Relaxed structures from a DFT study of V in place of Nb at the 180° domain wall on (11-20) in R3c LiNbO3

They can include metastable forms and reference structures, such as a clean host or a free molecule. Learned potentials proposed many of the starting structures, and made any amorphous part.

The defect with the wall at one place (Li44Nb43O132V), relaxed in r2SCAN+rVV10:
220
Lattice="9.2254 2.9541 0 -9.2254 5.9081 0 4.6119 1.4767 28.1051" pbc="T T T"
O -1.578 2.255 0.288
O 3.043 4.89 0.329
O -6.193 5.213 0.285
O -1.573 7.843 0.33
O 3.142 2.042 0.62
O -1.47 4.995 0.622
Nb 4.092 3.537 1.239
Nb -0.523 6.493 1.241
Nb -2.818 3.515 1.296
Li 0.188 3.569 1.325
Li 7.048 3.572 1.291
Nb -7.422 6.463 1.3
Li -4.425 6.521 1.319
Li 2.438 6.526 1.29
O 5.461 4.985 1.953
O 0.848 7.936 1.954
O 5.447 2.27 2.206
O 0.835 5.226 2.207
O 0.871 1.925 2.263
O -3.742 4.882 2.263
O -1.43 3.39 2.82
O -6.041 6.345 2.821
O 3.174 3.753 2.918
O -1.44 6.706 2.919
O 7.778 3.505 3.158
O 3.167 6.461 3.159
Nb -0.532 2.034 3.823
Li 2.481 2.074 3.813
Nb -5.144 4.987 3.828
Li -2.13 5.027 3.812
Nb 1.769 4.988 3.835
Li 4.753 4.98 3.841
Nb -2.846 7.944 3.835
Li 0.14 7.935 3.84
O 0.869 3.489 4.503
O -3.745 6.444 4.505
O 0.869 0.775 4.74
O -3.744 3.73 4.739
O 5.507 3.392 4.831
O 0.895 6.346 4.832
O 3.201 4.869 5.385
O -1.412 7.824 5.385
O -1.438 2.253 5.472
O -6.052 5.206 5.475
O 3.175 2.013 5.712
O -1.437 4.968 5.711
Nb -2.836 3.513 6.389
Li 0.174 3.548 6.402
Nb 4.075 3.514 6.383
Li 7.059 3.506 6.373
Nb -7.451 6.468 6.389
Li -4.439 6.504 6.404
Nb -0.535 6.469 6.377
Li 2.447 6.457 6.374
O 5.473 4.984 7.054
O 0.86 7.938 7.056
O 5.479 2.274 7.297
O 0.865 5.227 7.299
O 0.876 1.914 7.394
O -3.737 4.867 7.394
O -1.436 3.403 7.95
O 3.142 3.749 8.011
O -6.049 6.358 7.951
O -1.471 6.701 8.01
O 7.767 3.506 8.259
O 3.153 6.46 8.262
Nb -0.513 2.033 8.919
Li 2.487 2.089 8.891
Nb -5.125 4.987 8.918
Li -2.12 5.04 8.892
Li 4.741 5.051 8.921
Li 0.134 8.002 8.928
Nb 6.401 2.051 8.972
Nb 1.78 5.013 8.976
O 0.833 3.519 9.596
O -3.78 6.473 9.596
O 5.355 3.415 9.883
O 9.951 3.737 9.928
O 0.737 6.366 9.891
O 5.337 6.691 9.927
O 3.067 4.851 10.517
O -1.547 7.808 10.515
O 7.669 5.176 10.556
O 3.055 8.13 10.556
O 2.962 2.114 10.845
O -1.654 5.068 10.848
Li 8.275 3.535 11.52
Nb -2.601 3.574 11.47
Nb 4.314 3.596 11.512
Nb -7.212 6.529 11.469
Li 3.659 6.489 11.521
Nb -0.305 6.551 11.533
Li 1.31 3.548 11.55
Li -3.299 6.5 11.55
O 5.251 5.083 12.179
O 0.638 8.043 12.181
O 0.656 1.891 12.434
O -3.958 4.843 12.435
O 5.232 2.229 12.486
O 0.615 5.187 12.491
O 2.923 3.714 13.046
O -1.696 6.676 13.051
O -1.693 3.361 13.15
O -6.302 6.316 13.15
O 7.548 3.61 13.394
O 2.937 6.565 13.388
Li -1.002 5.031 14.045
Li 3.618 2.088 14.051
Nb 6.623 2.127 14.055
Nb 2.041 5.062 14.055
Li 5.947 5.081 14.067
Nb 8.949 5.074 14.06
Li 1.354 8.047 14.058
Nb 4.334 8.028 14.06
O 0.606 3.636 14.726
O -4.002 6.579 14.733
O 5.229 3.385 14.96
O 0.623 6.362 14.962
O 9.822 3.728 15.059
O 5.213 6.679 15.061
O 7.519 5.199 15.628
O 2.903 8.149 15.629
O 2.91 4.867 15.694
O -1.705 7.808 15.704
O 2.917 2.146 15.956
O -1.7 5.115 15.989
Li 1.329 3.583 16.619
Nb 4.357 3.553 16.643
Li 8.243 3.565 16.613
Nb -0.275 6.545 16.586
Li 3.644 6.53 16.607
Nb 6.627 6.53 16.616
Nb 2.027 9.49 16.618
Li -3.284 6.565 16.659
O 5.217 5.103 17.281
O 0.59 8.059 17.282
O 9.805 4.854 17.525
O 5.23 7.829 17.52
O 5.249 2.27 17.628
O 0.566 5.204 17.612
O 2.901 3.725 18.162
O -1.739 6.77 18.236
O 7.516 6.304 18.27
O 2.913 9.303 18.265
O 7.49 3.521 18.542
O 2.913 6.585 18.487
Nb 2.041 5.085 19.147
Li 3.751 2.106 19.161
Li 5.928 5.011 19.174
Li -0.998 5.085 19.161
Nb 8.956 5.083 19.188
V -2.494 8.018 19.16
Li 1.307 8.013 19.167
Nb 4.365 8.057 19.177
O 0.618 3.614 19.844
O -3.968 6.6 19.789
O 5.255 3.348 20.067
O 0.593 6.338 20.055
O 9.813 3.712 20.16
O 5.219 6.679 20.156
O 7.518 5.191 20.726
O -1.728 7.838 20.688
O 2.915 8.154 20.727
O 2.928 4.866 20.793
O 2.914 2.144 21.048
O -1.707 5.106 21.042
Li 1.374 3.573 21.727
Nb 4.362 3.576 21.673
Li 8.245 3.579 21.69
Nb -0.276 6.508 21.722
Li 3.641 6.528 21.705
Nb 6.633 6.536 21.71
Li -3.284 6.557 21.673
Nb 2.027 9.491 21.706
O 5.228 5.103 22.372
O 0.585 8.054 22.359
O 9.834 4.863 22.626
O 5.22 7.819 22.625
O 5.212 2.236 22.695
O 0.611 5.188 22.682
O -1.717 6.7 23.22
O 2.904 3.727 23.265
O 7.536 6.354 23.364
O 2.911 9.294 23.367
O 7.529 3.632 23.59
O 2.916 6.582 23.594
Li 3.645 2.136 24.247
Nb 6.63 2.131 24.255
Li 5.91 5.042 24.274
Li -0.971 5.091 24.266
Nb 2.049 5.062 24.27
Nb 8.938 5.082 24.266
Li 1.301 7.989 24.269
Nb 4.325 8.031 24.267
O 0.63 3.615 24.931
O -3.982 6.562 24.93
O 5.229 3.36 25.172
O 0.607 6.31 25.163
O 9.835 3.725 25.274
O 5.221 6.675 25.275
O 7.535 5.183 25.834
O 2.923 8.137 25.838
O 2.968 4.848 25.897
O -1.652 7.791 25.874
O 12.17 5.086 26.14
O 7.554 8.038 26.141
Li 1.352 3.535 26.804
Li 8.224 3.541 26.767
Nb 11.224 3.596 26.793
Li -3.253 6.488 26.799
Nb -0.293 6.526 26.842
Li 3.622 6.502 26.776
Nb 6.61 6.549 26.797
Nb 4.32 3.565 26.862
O 5.268 5.065 27.475
O 0.649 8.024 27.468
O 5.369 2.218 27.763
O 9.986 4.856 27.807
O 0.754 5.178 27.762
O 5.371 7.806 27.805

The defect with the wall at one place (Li44Nb43O132V), relaxed in r2SCAN+rVV10:
220
Lattice="9.2254 2.9541 0 -9.2254 5.9081 0 4.6119 1.4767 28.1051" pbc="T T T"
O -1.562 2.263 0.297
O 3.059 4.892 0.341
O -6.178 5.214 0.296
O -1.557 7.852 0.339
O 3.158 2.045 0.634
O -1.461 5.004 0.627
Nb -0.514 6.502 1.244
Nb -2.805 3.52 1.307
Nb 4.1 3.541 1.262
Li 0.183 3.565 1.328
Li 7.062 3.581 1.303
Nb -7.419 6.472 1.31
Li -4.421 6.526 1.337
Li 2.455 6.534 1.299
O 5.479 4.984 1.962
O 0.863 7.936 1.964
O 5.46 2.277 2.228
O 0.84 5.22 2.205
O 0.884 1.931 2.266
O -3.728 4.885 2.27
O -1.414 3.393 2.828
O -6.027 6.343 2.829
O 3.199 3.757 2.939
O -1.423 6.708 2.931
O 7.79 3.506 3.174
O 3.178 6.453 3.174
Nb -0.519 2.038 3.839
Li 2.504 2.079 3.835
Nb -5.132 4.988 3.839
Li -2.105 5.027 3.829
Nb 1.758 5.008 3.833
Li 4.776 4.979 3.839
Nb -2.824 7.94 3.85
Li 0.162 7.935 3.855
O 0.89 3.488 4.509
O -3.722 6.437 4.514
O 0.896 0.776 4.738
O -3.729 3.716 4.74
O 0.903 6.342 4.837
O 5.522 3.371 4.881
O 3.195 4.881 5.421
O -1.406 7.834 5.408
O -1.415 2.25 5.479
O -6.028 5.205 5.477
O 3.222 2.015 5.744
O -1.421 4.966 5.732
Nb 1.779 0.579 6.399
Nb -2.827 3.535 6.396
Li 0.165 3.543 6.4
Li 7.089 3.511 6.435
Nb 4.082 3.561 6.384
Li -4.438 6.492 6.415
Nb -0.556 6.494 6.431
Li 2.433 6.496 6.377
O 5.512 4.964 7.062
O 0.892 7.926 7.056
O 0.879 5.205 7.31
O 0.891 1.916 7.377
O 5.536 2.233 7.414
O -3.712 4.878 7.378
O -1.412 3.39 7.948
O -6.008 6.358 7.944
O 3.211 3.732 8.05
O -1.449 6.721 8.037
O 7.775 3.47 8.314
O 3.189 6.456 8.261
Nb -0.559 2.012 8.929
Li 2.495 2.057 8.938
V 6.299 2.054 8.945
Nb -5.15 4.987 8.918
Li 4.803 4.989 8.943
Li -2.123 5.058 8.931
Li 0.057 7.964 8.944
Nb 1.764 4.987 8.959
O 0.891 3.487 9.618
O -3.686 6.551 9.561
O 10.117 3.723 9.841
O 5.515 6.723 9.834
O 5.545 3.302 9.866
O 0.904 6.347 9.942
O 3.238 4.866 10.493
O -1.445 7.8 10.476
O 7.799 5.196 10.584
O 3.225 8.171 10.58
O 3.215 2.011 10.823
O -1.412 4.968 10.825
Li 7.088 3.505 11.447
Li 0.162 3.541 11.499
Nb 4.079 3.526 11.521
Nb 11.004 3.536 11.489
Li -4.439 6.506 11.495
Nb -0.552 6.518 11.463
Li 2.475 6.488 11.487
Nb 6.403 6.496 11.491
O 5.503 4.957 12.116
O 0.887 7.925 12.149
O 5.509 2.264 12.4
O 0.895 5.204 12.411
O 0.901 1.922 12.476
O -3.714 4.873 12.477
O -1.409 3.392 13.043
O -6.018 6.342 13.045
O 3.18 3.709 13.144
O -1.425 6.686 13.145
O 7.806 3.492 13.372
O 3.198 6.434 13.378
Li 2.451 2.023 14.048
Li -2.144 4.99 14.039
Nb 8.695 4.996 14.046
Nb 4.081 7.949 14.046
Nb 1.763 5.008 14.051
Li 4.805 5.04 14.062
Nb -2.82 7.945 14.052
Li 0.186 7.985 14.055
O 0.867 3.507 14.718
O -3.745 6.462 14.711
O 10.107 3.757 14.954
O 5.497 6.713 14.954
O 5.5 3.396 15.053
O 0.881 6.359 15.059
O 3.19 4.885 15.613
O -1.429 7.843 15.618
O 7.761 5.227 15.67
O 3.148 8.179 15.671
O 3.167 2.029 15.924
O -1.446 4.989 15.925
Nb 4.11 3.52 16.572
Nb 11.017 3.542 16.636
Li 0.146 3.583 16.586
Li 7.103 3.571 16.556
Li -4.469 6.537 16.587
Nb -0.509 6.475 16.592
Li 2.493 6.521 16.556
Nb 6.406 6.498 16.637
O 5.458 5.004 17.256
O 0.842 7.959 17.26
O 9.974 4.896 17.547
O 5.361 7.851 17.548
O 5.353 2.264 17.588
O 0.739 5.222 17.586
O 3.068 3.706 18.214
O 7.693 6.337 18.175
O -1.55 6.657 18.221
O 3.079 9.289 18.176
O 7.585 3.599 18.509
O 2.971 6.552 18.508
Nb 2.025 5.057 19.131
Nb -2.597 8.019 19.134
Li 3.669 2.069 19.177
Li -0.939 5.021 19.183
Li 5.924 5.029 19.213
Nb 8.93 5.081 19.186
Li 1.315 7.981 19.214
Nb 4.317 8.037 19.186
O 0.652 3.612 19.841
O -3.962 6.565 19.844
O 5.276 3.37 20.094
O 0.664 6.322 20.094
O 9.855 3.714 20.152
O 5.242 6.667 20.153
O 7.543 5.204 20.709
O 2.93 8.157 20.71
O 2.941 4.844 20.805
O -1.673 7.796 20.806
O 2.946 2.134 21.047
O -1.667 5.087 21.049
Li 1.358 3.612 21.73
Nb 4.342 3.601 21.729
Li 8.244 3.567 21.701
Li 3.632 6.522 21.702
Li -3.253 6.564 21.731
Nb -0.269 6.557 21.723
Nb 6.642 6.559 21.715
Nb 2.033 9.512 21.716
O 5.245 5.102 22.393
O 0.633 8.057 22.392
O 9.857 4.864 22.628
O 5.244 7.817 22.63
O 5.22 2.246 22.719
O 0.606 5.201 22.719
O 2.912 3.723 23.272
O -1.7 6.677 23.273
O 7.551 6.34 23.364
O 2.94 9.296 23.363
O 7.552 3.625 23.599
O 2.938 6.58 23.6
Li 3.667 2.135 24.263
Li 5.938 5.043 24.292
Li -0.947 5.09 24.263
Nb 2.037 5.081 24.27
Nb 8.95 5.081 24.276
Nb -2.573 8.033 24.27
Li 1.326 7.996 24.291
Nb 4.339 8.034 24.282
O 0.641 3.608 24.944
O -3.97 6.563 24.945
O 5.249 3.364 25.185
O 0.635 6.317 25.186
O 9.85 3.724 25.281
O 5.239 6.679 25.283
O 7.551 5.187 25.84
O 2.938 8.144 25.839
O 2.974 4.843 25.897
O -1.638 7.798 25.898
O 12.186 5.087 26.148
O 7.573 8.039 26.15
Li 1.369 3.542 26.815
Li 8.234 3.549 26.784
Nb 11.232 3.608 26.804
Li -3.241 6.497 26.814
Li 3.622 6.502 26.778
Nb 6.628 6.556 26.809
Nb 4.331 3.578 26.863
Nb -0.283 6.534 26.866
O 5.28 5.073 27.482
O 0.669 8.025 27.485
O 5.379 2.225 27.775
O 10.002 4.854 27.818
O 0.764 5.177 27.775
O 5.388 7.812 27.815

The defect with the wall at one place (Li44Nb43O132V), relaxed in r2SCAN+rVV10:
220
Lattice="9.2254 2.9541 0 -9.2254 5.9081 0 4.6119 1.4767 28.1051" pbc="T T T"
O -1.58 2.261 0.295
O 3.045 4.889 0.336
O -6.195 5.213 0.293
O -1.57 7.847 0.336
O 3.14 2.042 0.628
O -1.475 4.999 0.625
Nb -0.523 6.492 1.243
Nb -2.819 3.513 1.302
Nb 4.092 3.532 1.253
Li 0.18 3.566 1.328
Li 7.05 3.575 1.299
Nb -7.433 6.466 1.305
Li -4.428 6.522 1.333
Li 2.44 6.528 1.296
O 5.46 4.984 1.961
O 0.846 7.937 1.962
O 5.448 2.274 2.217
O 0.831 5.224 2.209
O 0.869 1.928 2.27
O -3.744 4.881 2.271
O -1.432 3.394 2.827
O -6.045 6.345 2.827
O 3.172 3.753 2.926
O -1.444 6.705 2.923
O 7.777 3.509 3.167
O 3.164 6.46 3.166
Nb -0.536 2.04 3.833
Li 2.476 2.075 3.814
Nb -5.146 4.99 3.834
Li -2.134 5.025 3.82
Nb 1.762 4.995 3.838
Li 4.754 4.986 3.842
Nb -2.835 7.94 3.846
Li 0.138 7.936 3.853
O 0.866 3.492 4.51
O -3.746 6.445 4.511
O 0.866 0.778 4.742
O -3.747 3.73 4.749
O 5.505 3.394 4.84
O 0.891 6.348 4.834
O 3.197 4.873 5.392
O -1.412 7.819 5.392
O -1.442 2.252 5.481
O -6.053 5.212 5.481
O 3.174 2.018 5.712
O -1.44 4.965 5.72
Nb 1.767 0.567 6.39
Nb -2.841 3.516 6.4
Nb 4.08 3.518 6.368
Li 7.069 3.503 6.38
Li 0.175 3.557 6.416
Li -4.445 6.5 6.405
Nb -0.534 6.457 6.4
Li 2.437 6.464 6.383
O 5.469 4.983 7.064
O 0.855 7.947 7.057
O 5.473 2.268 7.303
O 0.866 5.246 7.306
O 0.872 1.918 7.397
O -3.738 4.872 7.401
O -1.44 3.405 7.959
O 3.133 3.741 8.01
O -6.049 6.365 7.954
O -1.474 6.703 8.024
O 7.761 3.504 8.274
O 3.158 6.469 8.257
Nb -0.518 2.035 8.932
Li 2.48 2.074 8.9
Nb -5.135 4.998 8.923
Li -2.136 5.043 8.911
Li 4.762 5.053 8.94
Li 0.134 8.018 8.909
Nb 6.382 2.059 8.975
Nb 1.826 4.983 8.984
O 0.824 3.525 9.604
O -3.78 6.473 9.609
O 5.341 3.411 9.887
O 9.957 3.741 9.92
O 0.743 6.381 9.887
O 5.351 6.691 9.923
O 3.06 4.873 10.504
O -1.557 7.805 10.534
O 7.665 5.179 10.563
O 3.051 8.13 10.559
O 2.957 2.116 10.856
O -1.664 5.088 10.898
Li 8.251 3.519 11.536
Nb -2.63 3.571 11.476
Nb -7.222 6.527 11.483
Li 3.659 6.483 11.519
Nb -0.288 6.554 11.472
Li 1.3 3.543 11.559
Nb 4.328 3.554 11.556
Li -3.28 6.53 11.594
O 5.245 5.086 12.177
O 0.629 8.041 12.184
O 0.625 1.871 12.432
O -3.952 4.847 12.427
O 5.262 2.261 12.515
O 0.579 5.188 12.504
O 2.905 3.724 13.029
O -6.297 6.322 13.146
O -1.728 6.763 13.107
O -1.697 3.313 13.155
O 7.507 3.503 13.428
O 2.937 6.566 13.369
Li 3.744 2.085 14.043
Li -1.017 5.061 14.024
Nb 2.027 5.098 14.029
V -2.491 8.015 14.041
Li 5.947 5.028 14.062
Nb 8.949 5.095 14.076
Li 1.321 8.037 14.057
Nb 4.359 8.065 14.068
O 0.624 3.612 14.736
O -3.962 6.599 14.676
O 5.268 3.347 14.948
O 0.611 6.343 14.94
O 5.216 6.681 15.048
O 9.807 3.712 15.055
O 7.52 5.184 15.617
O -1.731 7.828 15.571
O 2.915 8.146 15.613
O 2.923 4.851 15.673
O 2.923 2.14 15.932
O -1.698 5.105 15.924
Li 1.38 3.576 16.609
Nb 4.367 3.574 16.55
Li 8.245 3.573 16.575
Nb -0.273 6.503 16.605
Li 3.641 6.519 16.59
Nb 6.634 6.534 16.593
Li -3.285 6.56 16.556
Nb 2.025 9.49 16.588
O 0.575 8.054 17.243
O 5.22 5.106 17.253
O 9.84 4.874 17.509
O 5.225 7.831 17.505
O 5.216 2.243 17.582
O 0.617 5.192 17.568
O -1.71 6.695 18.118
O 2.911 3.725 18.164
O 7.521 6.351 18.248
O 2.895 9.288 18.248
O 7.524 3.634 18.484
O 2.911 6.583 18.489
Li 3.628 2.108 19.136
Li 5.927 5.064 19.149
Nb -2.59 8.025 19.143
Li 1.317 8.011 19.147
Nb 4.336 8.015 19.149
Nb 2.052 5.05 19.161
Li -0.989 5.062 19.162
Nb 8.951 5.066 19.151
O 0.606 3.635 19.814
O -4.007 6.582 19.811
O 0.595 6.34 20.049
O 5.219 3.391 20.059
O 9.826 3.729 20.149
O 5.214 6.68 20.15
O 7.522 5.201 20.724
O 2.91 8.155 20.727
O 2.924 4.876 20.809
O -1.697 7.818 20.783
O 2.909 2.151 21.046
O -1.708 5.103 21.048
Li 1.33 3.577 21.721
Nb 4.34 3.579 21.718
Li 8.253 3.58 21.704
Li -3.278 6.53 21.712
Nb -0.273 6.535 21.707
Li 3.643 6.542 21.713
Nb 6.644 6.534 21.713
Nb 2.034 9.491 21.711
O 5.226 5.098 22.38
O 0.609 8.056 22.373
O 9.831 4.86 22.629
O 5.217 7.812 22.63
O 5.216 2.235 22.697
O 0.602 5.194 22.695
O 2.905 3.727 23.264
O -1.708 6.683 23.26
O 7.537 6.348 23.368
O 2.922 9.302 23.368
O 7.53 3.628 23.6
O 2.917 6.583 23.602
Li 3.647 2.131 24.266
Li 5.922 5.038 24.287
Li -0.965 5.088 24.262
Nb 2.029 5.073 24.268
Nb 8.94 5.076 24.272
Nb -2.581 8.025 24.267
Li 1.307 7.992 24.281
Nb 4.328 8.029 24.276
O 0.63 3.61 24.936
O -3.982 6.565 24.938
O 5.228 3.359 25.177
O 0.615 6.312 25.177
O 9.836 3.721 25.281
O 5.224 6.676 25.282
O 7.535 5.184 25.84
O 2.923 8.14 25.841
O 2.961 4.843 25.893
O -1.65 7.798 25.894
O 12.169 5.086 26.148
O 7.556 8.039 26.147
Li 1.354 3.536 26.809
Li 8.228 3.548 26.78
Nb 11.224 3.599 26.803
Li -3.257 6.49 26.81
Li 3.617 6.5 26.777
Nb 6.617 6.551 26.806
Nb 4.319 3.574 26.857
Nb -0.295 6.529 26.859
O 5.265 5.069 27.48
O 0.653 8.022 27.482
O 5.362 2.222 27.771
O 9.984 4.853 27.812
O 0.749 5.175 27.77
O 5.372 7.809 27.813

The defect with the wall at one place (Li44Nb43O132V), relaxed in r2SCAN+rVV10:
220
Lattice="9.2254 2.9541 0 -9.2254 5.9081 0 4.6119 1.4767 28.1051" pbc="T T T"
O -1.575 2.255 0.291
O 3.044 4.889 0.338
O -6.189 5.208 0.29
O -1.569 7.844 0.338
O 3.145 2.041 0.628
O -1.469 4.996 0.626
Nb 4.09 3.536 1.249
Nb -0.524 6.492 1.246
Nb -2.814 3.512 1.309
Li 0.18 3.563 1.33
Li 7.053 3.574 1.3
Nb -7.427 6.466 1.311
Li -4.431 6.518 1.333
Li 2.441 6.527 1.298
O 5.466 4.978 1.96
O 0.852 7.932 1.961
O 5.446 2.268 2.219
O 0.831 5.221 2.216
O 0.874 1.925 2.263
O -3.739 4.878 2.264
O -1.426 3.387 2.823
O -6.038 6.338 2.823
O 3.179 3.751 2.932
O -1.434 6.704 2.931
O 7.779 3.498 3.171
O 3.166 6.45 3.17
Nb -0.531 2.031 3.838
Li 2.49 2.069 3.821
Nb -5.142 4.981 3.839
Li -2.122 5.022 3.829
Nb 1.765 4.989 3.838
Li 4.766 4.977 3.844
Nb -2.843 7.94 3.841
Li 0.149 7.927 3.849
O 0.875 3.483 4.509
O -3.737 6.436 4.507
O 0.874 0.765 4.733
O -3.736 3.719 4.739
O 5.505 3.382 4.85
O 0.893 6.333 4.852
O 3.193 4.872 5.413
O -1.416 7.816 5.414
O -1.433 2.245 5.472
O -6.044 5.203 5.472
O 3.185 2.015 5.721
O -1.421 4.962 5.732
Nb 1.761 0.58 6.397
Nb -2.849 3.526 6.406
Li 0.156 3.539 6.415
Nb 4.072 3.528 6.387
Li 7.073 3.525 6.382
Li -4.463 6.484 6.399
Nb -0.534 6.474 6.402
Li 2.45 6.48 6.399
O 5.486 4.967 7.067
O 0.879 7.928 7.063
O 5.486 2.246 7.31
O 0.884 5.216 7.338
O 0.884 1.92 7.377
O -3.727 4.874 7.375
O -1.418 3.381 7.944
O -6.029 6.344 7.935
O 3.168 3.712 8.048
O -1.432 6.673 8.058
O 7.791 3.481 8.277
O 3.178 6.443 8.284
Li 2.453 2.013 8.95
Nb -5.162 4.998 8.947
Li -2.157 4.982 8.949
Nb -2.843 7.942 8.948
Nb -0.547 2.029 8.959
Nb 1.8 4.965 8.981
Li 4.783 5.02 8.982
Li 0.187 7.985 8.956
O 0.843 3.502 9.63
O -3.754 6.452 9.618
O 5.482 6.703 9.85
O 10.094 3.756 9.854
O 5.486 3.387 9.957
O 0.866 6.344 9.984
O 3.179 4.872 10.518
O -1.446 7.846 10.522
O 7.739 5.217 10.575
O 3.126 8.176 10.564
O 3.156 2.014 10.826
O -1.47 4.995 10.855
Li 2.544 6.523 11.435
Nb 4.133 3.473 11.514
Li 7.064 3.535 11.475
Li 0.104 3.577 11.5
Li -4.442 6.544 11.504
Nb -0.494 6.487 11.458
Nb 6.374 6.494 11.53
Nb 11.006 3.553 11.55
O 5.436 5.005 12.165
O 0.821 7.962 12.165
O -3.875 4.895 12.434
O 0.711 1.931 12.451
O 5.339 2.304 12.525
O 0.654 5.217 12.537
O -1.55 3.35 13.081
O 3.024 3.699 13.112
O -6.157 6.337 13.067
O -1.625 6.762 13.123
O 7.524 3.505 13.436
O 2.959 6.543 13.38
Li -0.984 5.068 14.046
Nb 2.024 5.076 14.011
V -2.492 8.019 14.012
Li 3.815 2.081 14.059
Li 5.91 4.982 14.104
Nb 8.924 5.121 14.111
Li 1.296 7.982 14.103
Nb 4.333 8.078 14.095
O -3.938 6.582 14.682
O 0.642 3.603 14.773
O 5.291 3.333 14.98
O 9.823 3.698 15.033
O 0.637 6.331 14.975
O 5.232 6.663 15.027
O 7.521 5.192 15.594
O -1.739 7.82 15.563
O 2.92 8.153 15.589
O 2.921 4.842 15.699
O 2.938 2.131 15.931
O -1.69 5.103 15.922
Li 1.392 3.606 16.624
Nb 4.358 3.595 16.556
Li 8.221 3.561 16.567
Nb 11.236 3.604 16.582
Nb -0.277 6.513 16.613
Li 3.612 6.509 16.587
Li -3.279 6.595 16.559
Nb 6.616 6.559 16.594
O 0.57 8.064 17.245
O 5.227 5.114 17.26
O 9.843 4.878 17.499
O 5.225 7.834 17.493
O 5.201 2.252 17.601
O 0.604 5.199 17.587
O -1.723 6.696 18.12
O 2.903 3.722 18.175
O 7.523 6.349 18.234
O 2.893 9.281 18.234
O 7.524 3.635 18.48
O 2.91 6.582 18.486
Li 3.63 2.108 19.129
Nb 6.627 2.123 19.141
Nb 8.949 5.067 19.149
Li 1.317 8.014 19.143
Nb 4.331 8.017 19.149
Li -0.986 5.066 19.158
Nb 2.048 5.054 19.167
Li 5.93 5.066 19.15
O 0.601 3.633 19.816
O -4.014 6.58 19.812
O 5.219 3.397 20.064
O 9.827 3.732 20.142
O 0.595 6.345 20.052
O 5.213 6.683 20.143
O 7.522 5.204 20.717
O 2.91 8.157 20.721
O 2.92 4.88 20.814
O -1.703 7.818 20.783
O 2.908 2.152 21.044
O -1.709 5.103 21.045
Li 1.328 3.58 21.725
Nb 4.338 3.58 21.722
Li 8.247 3.58 21.703
Li -3.277 6.534 21.712
Nb -0.277 6.538 21.709
Li 3.64 6.543 21.714
Nb 6.644 6.536 21.713
Nb 2.033 9.493 21.711
O 5.227 5.101 22.38
O 0.608 8.06 22.371
O 9.831 4.859 22.627
O 5.217 7.811 22.628
O 5.213 2.236 22.698
O 0.599 5.197 22.695
O 2.902 3.726 23.264
O -1.711 6.684 23.259
O 7.539 6.348 23.365
O 2.924 9.302 23.365
O 7.53 3.629 23.6
O 2.917 6.584 23.602
Li 3.649 2.134 24.267
Li 5.92 5.035 24.286
Li -0.962 5.091 24.261
Nb 2.029 5.075 24.271
Nb 8.941 5.074 24.273
Nb -2.581 8.027 24.271
Li 1.305 7.989 24.28
Nb 4.328 8.029 24.275
O 0.631 3.608 24.937
O -3.98 6.562 24.938
O 5.229 3.355 25.176
O 0.616 6.31 25.176
O 9.838 3.72 25.28
O 5.226 6.675 25.281
O 7.538 5.183 25.84
O 2.926 8.138 25.841
O 2.965 4.841 25.892
O -1.646 7.795 25.892
O 12.171 5.083 26.148
O 7.559 8.036 26.147
Li 1.362 3.534 26.811
Li 8.229 3.543 26.78
Nb 11.225 3.596 26.802
Li -3.251 6.488 26.812
Li 3.618 6.496 26.778
Nb 6.615 6.55 26.803
Nb 4.323 3.567 26.863
Nb -0.29 6.522 26.864
O 5.269 5.066 27.479
O 0.656 8.019 27.481
O 5.37 2.217 27.77
O 9.986 4.85 27.815
O 0.756 5.171 27.769
O 5.374 7.805 27.815
